Relaxed structures from a DFT study of the Al-terminated θ-CuAl2(110) / 11.5 C atoms per nm² / Al2-terminated θ-CuAl2(110) junction

They can include metastable forms and reference structures, such as a clean host or a free molecule. Learned potentials proposed many of the starting structures, and made any amorphous part.

The stack (Al72C7Cu39), relaxed in r2SCAN under constraints:
118
Lattice="8.357 0 0 -4.0471 7.3117 0 0 0 40" pbc="T T F"
Al 3.536 1.273 6.5
Al -0.599 3.71 6.5
Al 3.624 6.147 6.5
Cu 1.425 0.054 7.27
Cu -0.642 1.273 7.27
Cu 5.647 2.492 7.27
Cu 3.58 3.71 7.27
Cu 1.512 4.929 7.27
Cu -0.555 6.147 7.27
Al 5.603 0.054 8.041
Al 1.469 2.492 8.041
Al -2.666 4.929 8.041
Al 0 0 9.392
Al 2.85 0.109 9.392
Al 4.222 2.437 9.392
Al -1.285 2.546 9.392
Al 0.088 4.874 9.392
Al 2.937 4.983 9.392
Al 5.603 0.054 10.744
Al 1.469 2.492 10.744
Al -2.666 4.929 10.744
Cu 1.427 0.049 11.474
Cu -0.644 1.266 11.477
Cu 5.646 2.488 11.496
Cu 3.57 3.699 11.478
Cu 1.511 4.937 11.491
Cu -0.541 6.169 11.511
Al -0.583 3.722 12.225
Al 3.621 6.125 12.217
Al 3.516 1.29 12.31
Al 6.234 1.182 13.531
Al 0.856 1.353 13.523
Al 4.967 3.753 13.544
Al 2.204 3.688 13.63
Al -1.951 6.121 13.562
Al 0.815 6.076 13.671
Al -0.47 3.679 14.896
Al 3.534 6.118 14.9
Al 3.509 1.279 15.125
Cu -0.605 1.283 15.447
Cu 1.397 0.037 15.679
Cu 5.702 2.508 15.664
Cu 5.629 0.041 15.797
Cu 3.568 3.658 15.938
Cu 1.52 4.839 15.862
Al -2.664 4.889 15.856
Cu -0.55 6.138 15.95
Al 1.338 2.396 16.669
Al 7.346 0.928 17.712
Al -0.103 4.458 17.877
Al 5.087 3.18 18.043
Al 2.9 5.215 18.026
Al -2.271 6.401 18.006
Al 0.47 7.221 18.118
C 0.448 2.57 18.545
C 4.114 6.686 18.809
C 5.716 1.4 18.912
C -1.874 4.559 18.94
C 1.157 5.598 19.214
C 2.818 0.227 19.338
C 3.569 3.642 19.282
Al 0.944 0.936 19.615
Al -1.246 2.771 19.714
Al 1.651 3.703 19.792
Al 3.951 1.735 19.989
Al 4.828 5.157 19.978
Al 2.47 7.147 20.087
Al -0.695 5.781 20.275
Cu 3.632 3.759 21.43
Cu -0.467 1.459 21.538
Al 1.645 5.18 22.14
Al 1.58 0.302 22.22
Al 5.817 2.682 22.273
Cu -0.453 3.97 22.424
Cu -2.544 5.163 22.439
Cu 3.76 6.324 22.533
Cu 5.793 0.259 22.621
Cu 3.708 1.514 22.641
Cu 1.607 2.744 22.56
Al -0.41 6.377 23.365
Al -0.458 1.514 23.838
Al 3.717 3.955 23.764
Al -1.827 3.961 24.712
Al -3.158 6.392 24.747
Al 2.288 1.464 24.77
Al 5.13 1.55 24.782
Al 0.961 3.983 24.754
Al 2.373 6.328 24.782
Al -0.381 6.354 26.062
Al 3.75 3.939 26.317
Al -0.467 1.495 26.365
Cu 5.777 0.277 26.889
Cu 3.71 1.495 26.889
Cu 1.642 2.714 26.889
Cu -0.425 3.932 26.889
Cu -2.492 5.151 26.889
Cu 3.797 6.37 26.889
Al 1.599 0.277 27.659
Al 5.821 2.714 27.659
Al 1.686 5.151 27.659
Al 4.352 0.222 29.011
Al 7.202 0.331 29.011
Al 0.218 2.659 29.011
Al 3.067 2.768 29.011
Al 4.44 5.097 29.011
Al -1.067 5.205 29.011
Al 1.599 0.277 30.362
Al 5.821 2.714 30.362
Al 1.686 5.151 30.362
Cu 5.777 0.277 31.133
Cu 3.71 1.495 31.133
Cu 1.642 2.714 31.133
Cu -0.425 3.932 31.133
Cu -2.492 5.151 31.133
Cu 3.797 6.37 31.133
Al -0.469 1.495 31.903
Al 3.754 3.932 31.903
Al -0.381 6.37 31.903

The stack (Al72C7Cu39), relaxed in r2SCAN under constraints:
118
Lattice="8.357 0 0 -4.0471 7.3117 0 0 0 40" pbc="T T F"
Al 3.536 1.273 6.5
Al -0.599 3.71 6.5
Al 3.624 6.147 6.5
Cu 1.425 0.054 7.27
Cu -0.642 1.273 7.27
Cu 5.647 2.492 7.27
Cu 3.58 3.71 7.27
Cu 1.512 4.929 7.27
Cu -0.555 6.147 7.27
Al 5.603 0.054 8.041
Al 1.469 2.492 8.041
Al -2.666 4.929 8.041
Al 0 0 9.392
Al 2.85 0.109 9.392
Al 4.222 2.437 9.392
Al -1.285 2.546 9.392
Al 0.088 4.874 9.392
Al 2.937 4.983 9.392
Al 5.603 0.054 10.744
Al 1.469 2.492 10.744
Al -2.666 4.929 10.744
Cu 1.431 0.037 11.481
Cu -0.633 1.261 11.459
Cu 5.649 2.497 11.495
Cu 3.566 3.706 11.482
Cu 1.509 4.938 11.488
Cu -0.546 6.163 11.521
Al -0.583 3.715 12.229
Al 3.519 1.294 12.279
Al 3.623 6.123 12.251
Al 6.251 1.125 13.458
Al 0.828 1.371 13.516
Al 4.962 3.797 13.538
Al 2.196 3.68 13.638
Al -1.942 6.141 13.625
Al 0.819 6.076 13.665
Al -0.507 3.787 14.9
Al 3.384 1.251 15.05
Al 3.585 6.077 14.986
Cu -0.651 1.33 15.432
Cu 1.341 0.075 15.683
Al 5.658 2.459 15.734
Cu 5.596 0.033 15.753
Cu -2.688 4.902 15.756
Cu 1.51 4.853 15.862
Cu 3.545 3.622 15.956
Cu -0.588 6.167 15.955
Al 1.299 2.429 16.665
Al 7.308 0.952 17.712
Al -0.163 4.492 17.868
Al -2.344 6.348 17.923
Al 2.829 5.241 18.041
Al 5.036 3.312 18.124
Al 0.402 7.26 18.095
C 0.396 2.607 18.536
C 4.052 6.711 18.791
C 5.658 1.451 18.889
C -1.922 4.594 18.989
C 1.093 5.638 19.206
C 2.756 0.249 19.3
C 3.501 3.695 19.322
Al 0.904 0.949 19.564
Al -1.288 2.793 19.714
Al 1.576 3.746 19.817
Al 3.88 1.765 19.967
Al 4.77 5.24 20.02
Al 2.399 7.182 20.078
Al -0.748 5.821 20.253
Cu 3.6 3.783 21.439
Cu -0.487 1.476 21.522
Al 1.574 0.316 22.158
Al 1.633 5.191 22.195
Al 5.798 2.699 22.272
Cu -0.468 3.982 22.424
Cu -2.555 5.182 22.457
Cu 3.753 6.344 22.526
Cu 5.779 0.276 22.618
Cu 3.689 1.529 22.626
Cu 1.585 2.75 22.575
Al -0.436 6.4 23.36
Al -0.469 1.522 23.825
Al 3.707 3.966 23.769
Al -1.841 3.966 24.715
Al -3.164 6.405 24.746
Al 2.277 1.468 24.767
Al 5.114 1.556 24.776
Al 0.95 3.989 24.762
Al 2.367 6.341 24.782
Al -0.389 6.36 26.057
Al 3.746 3.94 26.319
Al -0.47 1.496 26.356
Cu 5.771 0.279 26.889
Cu 3.704 1.498 26.889
Cu 1.637 2.717 26.889
Cu -0.431 3.935 26.889
Cu -2.498 5.154 26.889
Cu 3.792 6.372 26.889
Al 1.593 0.279 27.66
Al 5.815 2.717 27.66
Al 1.68 5.154 27.66
Al 4.346 0.225 29.011
Al 7.196 0.334 29.011
Al 0.212 2.662 29.011
Al 3.061 2.771 29.011
Al 4.434 5.099 29.011
Al -1.073 5.208 29.011
Al 1.593 0.279 30.363
Al 5.815 2.717 30.363
Al 1.68 5.154 30.363
Cu 5.771 0.279 31.133
Cu 3.704 1.498 31.133
Cu 1.637 2.717 31.133
Cu -0.431 3.935 31.133
Cu -2.498 5.154 31.133
Cu 3.792 6.372 31.133
Al -0.475 1.498 31.903
Al 3.748 3.935 31.903
Al -0.387 6.372 31.903

The stack (Al72C7Cu39), relaxed in r2SCAN under constraints:
118
Lattice="8.357 0 0 -4.0471 7.3117 0 0 0 40" pbc="T T F"
Al 3.536 1.273 6.5
Al -0.599 3.71 6.5
Al 3.624 6.147 6.5
Cu 1.425 0.054 7.27
Cu -0.642 1.273 7.27
Cu 5.647 2.492 7.27
Cu 3.58 3.71 7.27
Cu 1.512 4.929 7.27
Cu -0.555 6.147 7.27
Al 5.603 0.054 8.041
Al 1.469 2.492 8.041
Al -2.666 4.929 8.041
Al 0 0 9.392
Al 2.85 0.109 9.392
Al 4.222 2.437 9.392
Al -1.285 2.546 9.392
Al 0.088 4.874 9.392
Al 2.937 4.983 9.392
Al 5.603 0.054 10.744
Al 1.469 2.492 10.744
Al -2.666 4.929 10.744
Cu 1.428 0.041 11.487
Cu -0.636 1.268 11.466
Cu 5.652 2.506 11.491
Cu 3.572 3.702 11.484
Cu 1.509 4.93 11.478
Cu -0.554 6.157 11.517
Al 3.616 6.127 12.218
Al 3.524 1.286 12.275
Al -0.576 3.717 12.256
Al 6.244 1.178 13.478
Al 0.828 1.357 13.53
Al 2.182 3.687 13.628
Al 4.96 3.762 13.58
Al -1.921 6.138 13.636
Al 0.832 6.081 13.617
Al 3.688 6.034 14.898
Al 3.407 1.35 15.036
Al -0.568 3.734 14.953
Cu -0.649 1.268 15.458
Cu 5.64 2.492 15.619
Cu 1.392 0.078 15.697
Cu -2.656 4.908 15.796
Cu 1.519 4.853 15.84
Al 5.635 0.051 15.856
Cu 3.556 3.663 15.945
Cu -0.543 6.204 15.993
Al 1.325 2.41 16.651
Al 7.434 0.947 17.768
Al -0.131 4.434 17.883
Al -2.304 6.312 17.946
Al 5.094 3.186 17.991
Al 2.882 5.195 18.031
Al 0.404 7.16 18.25
C 0.427 2.522 18.547
C 4.112 6.65 18.815
C 5.706 1.359 18.891
C -1.879 4.521 18.965
C 3.56 3.615 19.256
C 1.138 5.545 19.273
C 2.794 0.182 19.384
Al 0.949 0.879 19.642
Al -1.28 2.742 19.731
Al 1.645 3.64 19.776
Al 3.941 1.731 19.984
Al 4.817 5.12 19.978
Al 2.48 7.123 20.094
Al -0.751 5.73 20.319
Cu 3.608 3.737 21.428
Cu -0.486 1.435 21.547
Al 1.598 5.165 22.069
Al 1.552 0.273 22.253
Al 5.789 2.654 22.27
Cu 1.585 2.727 22.54
Cu -0.482 3.94 22.478
Cu -2.575 5.134 22.454
Cu 3.723 6.288 22.526
Cu 5.767 0.232 22.634
Cu 3.682 1.491 22.652
Al -0.427 6.35 23.378
Al -0.494 1.496 23.846
Al 3.678 3.934 23.764
Al -1.863 3.931 24.727
Al 2.258 1.442 24.775
Al 5.101 1.524 24.791
Al 0.933 3.957 24.759
Al 2.342 6.299 24.786
Al -3.192 6.364 24.756
Al -0.408 6.323 26.073
Al 3.721 3.908 26.322
Al -0.497 1.464 26.374
Cu 5.748 0.246 26.897
Cu 3.681 1.464 26.897
Cu 1.614 2.683 26.897
Cu -0.454 3.901 26.897
Cu -2.521 5.12 26.897
Cu 3.769 6.339 26.897
Al 1.57 0.246 27.668
Al 5.792 2.683 27.668
Al 1.657 5.12 27.668
Al 4.323 0.191 29.019
Al 7.173 0.3 29.019
Al 0.189 2.629 29.019
Al 3.038 2.737 29.019
Al 4.411 5.066 29.019
Al -1.096 5.174 29.019
Al 1.57 0.246 30.371
Al 5.792 2.683 30.371
Al 1.657 5.12 30.371
Cu 5.748 0.246 31.141
Cu 3.681 1.464 31.141
Cu 1.614 2.683 31.141
Cu -0.454 3.901 31.141
Cu -2.521 5.12 31.141
Cu 3.769 6.339 31.141
Al -0.498 1.464 31.911
Al 3.725 3.901 31.911
Al -0.41 6.339 31.911

The stack (Al72C7Cu39), relaxed in r2SCAN under constraints:
118
Lattice="8.357 0 0 -4.0471 7.3117 0 0 0 40" pbc="T T F"
Al 3.536 1.273 6.5
Al -0.599 3.71 6.5
Al 3.624 6.147 6.5
Cu 1.425 0.054 7.27
Cu -0.642 1.273 7.27
Cu 5.647 2.492 7.27
Cu 3.58 3.71 7.27
Cu 1.512 4.929 7.27
Cu -0.555 6.147 7.27
Al 5.603 0.054 8.041
Al 1.469 2.492 8.041
Al -2.666 4.929 8.041
Al 0 0 9.392
Al 2.85 0.109 9.392
Al 4.222 2.437 9.392
Al -1.285 2.546 9.392
Al 0.088 4.874 9.392
Al 2.937 4.983 9.392
Al 5.603 0.054 10.744
Al 1.469 2.492 10.744
Al -2.666 4.929 10.744
Cu 1.42 0.056 11.488
Cu -0.645 1.273 11.507
Cu 5.647 2.464 11.478
Cu 3.584 3.704 11.467
Cu 1.519 4.956 11.491
Cu -0.554 6.157 11.484
Al 3.542 1.256 12.236
Al -0.617 3.726 12.199
Al 3.639 6.148 12.263
Al 2.13 3.656 13.48
Al 5.072 3.776 13.501
Al 0.711 1.189 13.618
Al -1.937 6.122 13.599
Al 0.836 6.215 13.612
Al 6.313 1.267 13.656
Al -0.582 3.674 14.911
Al 3.567 1.238 14.962
Al 3.561 6.281 14.987
Cu 1.511 2.483 15.538
Cu 3.6 3.789 15.452
Cu 5.622 2.515 15.733
Cu 1.521 4.904 15.661
Cu -0.575 6.065 15.823
Cu 1.446 0.048 15.852
Cu 5.561 0.059 15.949
Cu -0.631 1.337 15.938
Al -2.714 4.902 16.108
Al 3.563 4.275 17.759
Al 4.326 1.027 17.936
Al 1.161 1.989 17.886
Al -1.577 3.053 17.895
Al 0.686 5.427 17.928
Al 7.188 0.159 18.068
Al -2.153 6.467 18.163
C 3.06 2.455 18.738
C 5.506 4.607 18.703
C 0.102 3.537 18.899
C 2.541 5.673 18.909
C 0.642 0.398 19.241
C 6.052 1.465 19.199
C -0.427 6.685 19.199
Al 4.853 2.973 19.747
Al 1.884 3.885 19.729
Al 4.288 5.826 19.984
Al 2.513 0.904 20.115
Al -1.018 4.839 20.087
Al -0.479 1.895 20.2
Al 1.367 6.962 20.167
Cu 3.283 3.211 21.533
Cu 5.458 4.529 21.907
Al 1.274 4.559 22.186
Al 5.353 2.049 22.29
Al -2.879 6.942 22.26
Cu -0.889 3.308 22.412
Cu 1.179 2.073 22.459
Cu 3.245 0.846 22.583
Cu 3.44 5.694 22.643
Cu 1.335 6.952 22.63
Al 7.475 0.867 23.393
Al -0.815 5.704 23.405
Al 3.264 3.309 23.835
Al 1.842 0.836 24.742
Al 4.698 0.909 24.749
Al 0.503 3.317 24.683
Al 6.11 3.3 24.684
Al 1.929 5.682 24.739
Al 4.794 5.769 24.754
Al 7.463 0.869 26.069
Al -0.821 5.717 26.081
Al 3.312 3.295 26.358
Cu 3.274 0.858 26.843
Cu 1.206 2.076 26.843
Cu -0.861 3.295 26.843
Cu 5.428 4.513 26.843
Cu 3.361 5.732 26.843
Cu 1.294 6.951 26.843
Al 5.385 2.076 27.613
Al 1.25 4.513 27.613
Al -2.885 6.951 27.613
Al -0.219 2.022 28.965
Al 2.631 2.13 28.965
Al 4.004 4.459 28.965
Al -1.504 4.568 28.965
Al -0.131 6.896 28.965
Al 2.719 7.005 28.965
Al 5.385 2.076 30.316
Al 1.25 4.513 30.316
Al -2.885 6.951 30.316
Cu 3.274 0.858 31.087
Cu 1.206 2.076 31.087
Cu -0.861 3.295 31.087
Cu 5.428 4.513 31.087
Cu 3.361 5.732 31.087
Cu 1.294 6.951 31.087
Al 7.452 0.858 31.857
Al 3.317 3.295 31.857
Al -0.817 5.732 31.857

The stack (Al72C7Cu39), relaxed in r2SCAN under constraints:
118
Lattice="8.357 0 0 -4.0471 7.3117 0 0 0 40" pbc="T T F"
Al 3.536 1.273 6.5
Al -0.599 3.71 6.5
Al 3.624 6.147 6.5
Cu 1.425 0.054 7.27
Cu -0.642 1.273 7.27
Cu 5.647 2.492 7.27
Cu 3.58 3.71 7.27
Cu 1.512 4.929 7.27
Cu -0.555 6.147 7.27
Al 5.603 0.054 8.041
Al 1.469 2.492 8.041
Al -2.666 4.929 8.041
Al 0 0 9.392
Al 2.85 0.109 9.392
Al 4.222 2.437 9.392
Al -1.285 2.546 9.392
Al 0.088 4.874 9.392
Al 2.937 4.983 9.392
Al 5.603 0.054 10.744
Al 1.469 2.492 10.744
Al -2.666 4.929 10.744
Cu 1.427 0.039 11.48
Cu -0.642 1.26 11.473
Cu 5.655 2.49 11.496
Cu 3.578 3.706 11.473
Cu 1.505 4.945 11.48
Cu -0.549 6.16 11.515
Al 3.618 6.124 12.206
Al 3.521 1.289 12.26
Al -0.577 3.714 12.255
Al 6.221 1.173 13.533
Al 0.844 1.349 13.523
Al 4.994 3.76 13.544
Al 2.159 3.678 13.553
Al -1.926 6.118 13.617
Al 0.831 6.071 13.679
Al -0.585 3.738 14.948
Al 3.621 6.163 14.896
Al 3.548 1.128 15.007
Cu -0.624 1.311 15.44
Cu 1.41 0.076 15.669
Cu 5.647 2.473 15.689
Cu -2.713 4.921 15.753
Cu 1.615 7.305 15.819
Al 3.564 3.615 15.914
Cu 1.542 4.802 15.858
Cu -0.546 6.115 15.97
Al 1.242 2.354 16.681
Al 7.3 0.905 17.698
Al -0.098 4.474 17.896
Al -2.283 6.327 17.915
Al 5.19 3.237 18.067
Al 2.861 5.278 18.067
Al 0.463 7.224 18.111
C 0.453 2.589 18.562
C 4.114 6.695 18.797
C 5.726 1.411 18.924
C -1.847 4.564 18.986
C 3.588 3.665 19.233
C 2.813 0.225 19.297
C 1.156 5.61 19.255
Al 0.955 0.919 19.563
Al -1.214 2.768 19.741
Al 1.675 3.697 19.787
Al 3.941 1.751 19.935
Al 4.834 5.184 19.98
Al 2.471 7.17 20.106
Al -0.698 5.803 20.267
Cu 3.661 3.742 21.412
Cu -0.429 1.435 21.536
Al 1.667 5.161 22.121
Al 1.62 0.274 22.17
Al 5.846 2.656 22.269
Cu -0.423 3.936 22.448
Cu -2.511 5.139 22.438
Cu 1.642 2.72 22.541
Cu 3.793 6.294 22.511
Cu 5.831 0.236 22.631
Cu 3.741 1.49 22.615
Al -0.38 6.356 23.35
Al 3.744 3.93 23.75
Al -0.42 1.484 23.833
Al -1.797 3.928 24.709
Al 0.998 3.953 24.745
Al -3.119 6.365 24.734
Al 2.326 1.435 24.752
Al 5.162 1.521 24.771
Al 2.411 6.297 24.773
Al -0.344 6.323 26.049
Al 3.788 3.906 26.305
Al -0.428 1.462 26.358
Cu 5.816 0.244 26.878
Cu 3.748 1.462 26.878
Cu 1.681 2.681 26.878
Cu -0.386 3.9 26.878
Cu -2.454 5.118 26.878
Cu 3.836 6.337 26.878
Al 1.637 0.244 27.648
Al 5.859 2.681 27.648
Al 1.725 5.118 27.648
Al 4.391 0.189 28.999
Al 7.241 0.298 28.999
Al 0.256 2.627 28.999
Al 3.106 2.735 28.999
Al 4.478 5.064 28.999
Al -1.029 5.172 28.999
Al 1.637 0.244 30.351
Al 5.859 2.681 30.351
Al 1.725 5.118 30.351
Cu 5.816 0.244 31.121
Cu 3.748 1.462 31.121
Cu 1.681 2.681 31.121
Cu -0.386 3.9 31.121
Cu -2.454 5.118 31.121
Cu 3.836 6.337 31.121
Al -0.43 1.462 31.892
Al 3.792 3.9 31.892
Al -0.343 6.337 31.892

The stack (Al70C7Cu38), relaxed in r2SCAN under constraints:
115
Lattice="8.357 0 0 -4.0471 7.3117 0 0 0 40" pbc="T T F"
Al 3.536 1.273 6.5
Al -0.599 3.71 6.5
Al 3.624 6.147 6.5
Cu 1.425 0.054 7.27
Cu -0.642 1.273 7.27
Cu 5.647 2.492 7.27
Cu 3.58 3.71 7.27
Cu 1.512 4.929 7.27
Cu -0.555 6.147 7.27
Al 5.603 0.054 8.041
Al 1.469 2.492 8.041
Al -2.666 4.929 8.041
Al 0 0 9.392
Al 2.85 0.109 9.392
Al 4.222 2.437 9.392
Al -1.285 2.546 9.392
Al 0.088 4.874 9.392
Al 2.937 4.983 9.392
Al 5.603 0.054 10.744
Al 1.469 2.492 10.744
Al -2.666 4.929 10.744
Cu 1.433 0.062 11.487
Cu -0.66 1.271 11.486
Cu 5.638 2.502 11.474
Cu 3.564 3.699 11.482
Cu 1.502 4.916 11.515
Cu -0.539 6.155 11.484
Al 3.624 6.125 12.215
Al 3.549 1.282 12.269
Al -0.631 3.722 12.272
Al 0.755 1.437 13.497
Al -1.972 6 13.521
Al 6.224 1.255 13.579
Al 4.969 3.722 13.628
Al 0.847 6.139 13.646
Al 2.23 3.769 13.666
Al 3.56 6.124 14.915
Al 3.567 1.338 15.08
Al -0.647 3.754 15.108
Cu 1.399 0.062 15.391
Cu -0.659 1.26 15.589
Cu -0.604 6.182 15.699
Cu 5.605 0.071 15.814
Cu 1.451 2.483 15.763
Cu 3.609 3.763 15.828
Cu 5.676 2.56 15.891
Cu 1.453 4.918 15.987
Al -2.722 5.107 16.486
Al 1.707 0.287 17.763
Al 6.886 1.282 17.914
Al 3.236 5.248 17.876
Al 4.147 2.55 18.093
Al 1.014 3.459 18.096
Al 0.325 6.358 18.062
C -3.233 5.854 18.317
C 3.444 0.718 18.683
C 0.415 1.535 18.86
C 2.235 6.798 18.872
C 5.89 2.584 19.134
C 2.772 3.673 19.206
Al -2.243 4.579 19.37
C -0.143 4.746 19.378
Al 4.128 6.981 19.654
Al 2.197 1.751 19.849
Al 5.091 0.88 19.922
Al -0.653 2.771 20.038
Al 1.769 5.239 20.123
Al 3.606 3.536 21.172
Al -0.571 5.644 21.318
Cu 3.484 1.009 21.977
Cu 3.611 5.871 22.041
Al 7.653 0.959 22.057
Cu 5.672 4.625 22.061
Cu 1.473 2.223 22.23
Cu 1.414 7.007 22.15
Cu -0.652 3.349 22.409
Al 5.442 2.254 22.927
Al -2.515 7 22.872
Al 1.519 4.611 22.961
Al 4.258 4.626 24.245
Al 2.88 2.262 24.308
Al -1.294 4.723 24.318
Al 2.854 7.01 24.304
Al 0.074 7.061 24.289
Al 0.024 2.067 24.401
Al -2.647 7.057 25.616
Al 5.577 2.197 25.653
Al 1.477 4.639 25.655
Cu 3.491 0.977 26.402
Cu 1.424 2.195 26.402
Cu -0.643 3.414 26.402
Cu 5.646 4.632 26.402
Cu 3.579 5.851 26.402
Cu 1.512 7.07 26.402
Al 7.67 0.977 27.173
Al 3.535 3.414 27.173
Al -0.6 5.851 27.173
Al 2.066 0.922 28.524
Al 4.916 1.031 28.524
Al 6.289 3.359 28.524
Al 0.782 3.468 28.524
Al 2.154 5.797 28.524
Al 5.004 5.905 28.524
Al 7.67 0.977 29.875
Al 3.535 3.414 29.875
Al -0.6 5.851 29.875
Cu 3.491 0.977 30.646
Cu 1.424 2.195 30.646
Cu -0.643 3.414 30.646
Cu 5.646 4.632 30.646
Cu 3.579 5.851 30.646
Cu 1.512 7.07 30.646
Al 5.603 2.195 31.416
Al 1.468 4.632 31.416
Al -2.667 7.07 31.416

The stack (Al72C7Cu39), relaxed in r2SCAN under constraints:
118
Lattice="8.357 0 0 -4.0471 7.3117 0 0 0 40" pbc="T T F"
Al 3.536 1.273 6.5
Al -0.599 3.71 6.5
Al 3.624 6.147 6.5
Cu 1.425 0.054 7.27
Cu -0.642 1.273 7.27
Cu 5.647 2.492 7.27
Cu 3.58 3.71 7.27
Cu 1.512 4.929 7.27
Cu -0.555 6.147 7.27
Al 5.603 0.054 8.041
Al 1.469 2.492 8.041
Al -2.666 4.929 8.041
Al 0 0 9.392
Al 2.85 0.109 9.392
Al 4.222 2.437 9.392
Al -1.285 2.546 9.392
Al 0.088 4.874 9.392
Al 2.937 4.983 9.392
Al 5.603 0.054 10.744
Al 1.469 2.492 10.744
Al -2.666 4.929 10.744
Cu 1.423 0.051 11.527
Cu -0.652 1.245 11.494
Cu 5.635 2.471 11.502
Cu 3.59 3.729 11.499
Cu 1.522 4.966 11.463
Cu -0.572 6.16 11.497
Al -0.608 3.705 12.026
Al 3.553 1.267 12.241
Al 3.627 6.156 12.328
Al 2.123 3.621 13.461
Al 0.69 1.216 13.632
Al 5.016 3.764 13.583
Al 0.867 6.248 13.56
Al 6.279 1.293 13.678
Al -1.98 6.158 13.691
Al -0.627 3.733 14.57
Al 3.545 1.15 14.93
Al 3.713 6.316 15.067
Cu 1.537 4.931 15.513
Cu 1.457 2.495 15.575
Al 3.537 3.725 15.812
Cu -0.527 6.07 15.789
Cu 5.639 0.045 15.94
Cu -0.654 1.419 15.906
Cu -2.657 4.922 15.947
Cu 1.492 0.071 16.105
Cu 5.565 2.484 16.061
Al -0.574 3.809 17.085
Al 3.674 0.332 17.763
Al 2.006 5.357 17.792
Al 1.138 1.825 17.976
Al 6.539 1.148 18.233
Al 4.424 3.124 18.241
Al -3.265 6.285 18.369
C 0.572 3.745 18.698
C 1.242 6.956 18.922
C 2.967 1.758 19.042
C 3.67 4.915 18.986
C -0.069 0.693 19.28
C 5.878 2.636 19.53
Al 0.032 5.473 19.574
Al 2.305 3.551 19.763
C -1.846 5.984 19.835
Al -0.553 2.601 20.11
Al 2.891 6.471 20.154
Al 1.758 0.582 20.335
Al 4.628 1.223 20.297
Al 5.349 4.403 20.342
Cu 1.09 4.6 21.577
Al -1.151 5.822 21.865
Al 3.156 3.434 22.325
Al 7.267 0.94 22.364
Cu 1.03 2.14 22.445
Cu 1.085 7.01 22.484
Cu 3.119 0.939 22.555
Cu -0.991 3.41 22.663
Cu 3.19 5.87 22.718
Cu 5.253 4.592 22.804
Al 5.203 2.148 23.524
Al -3.001 7.046 23.492
Al 1.059 4.626 23.88
Al -0.373 2.144 24.829
Al 2.425 2.159 24.785
Al -1.668 4.682 24.848
Al -0.305 7.046 24.79
Al 2.504 7.108 24.84
Al 3.813 4.548 24.864
Al 5.191 2.17 26.193
Al -3.062 7.071 26.167
Al 1.059 4.618 26.426
Cu 3.084 0.966 26.947
Cu 1.017 2.184 26.947
Cu -1.051 3.403 26.947
Cu 5.239 4.621 26.947
Cu 3.172 5.84 26.947
Cu 1.104 7.059 26.947
Al 7.263 0.966 27.717
Al 3.128 3.403 27.717
Al -1.007 5.84 27.717
Al 1.659 0.911 29.069
Al 4.509 1.02 29.069
Al 5.882 3.348 29.069
Al 0.374 3.457 29.069
Al 1.747 5.786 29.069
Al 4.597 5.894 29.069
Al 7.263 0.966 30.42
Al 3.128 3.403 30.42
Al -1.007 5.84 30.42
Cu 3.084 0.966 31.19
Cu 1.017 2.184 31.19
Cu -1.051 3.403 31.19
Cu 5.239 4.621 31.19
Cu 3.172 5.84 31.19
Cu 1.104 7.059 31.19
Al 5.195 2.184 31.961
Al 1.061 4.621 31.961
Al -3.074 7.059 31.961
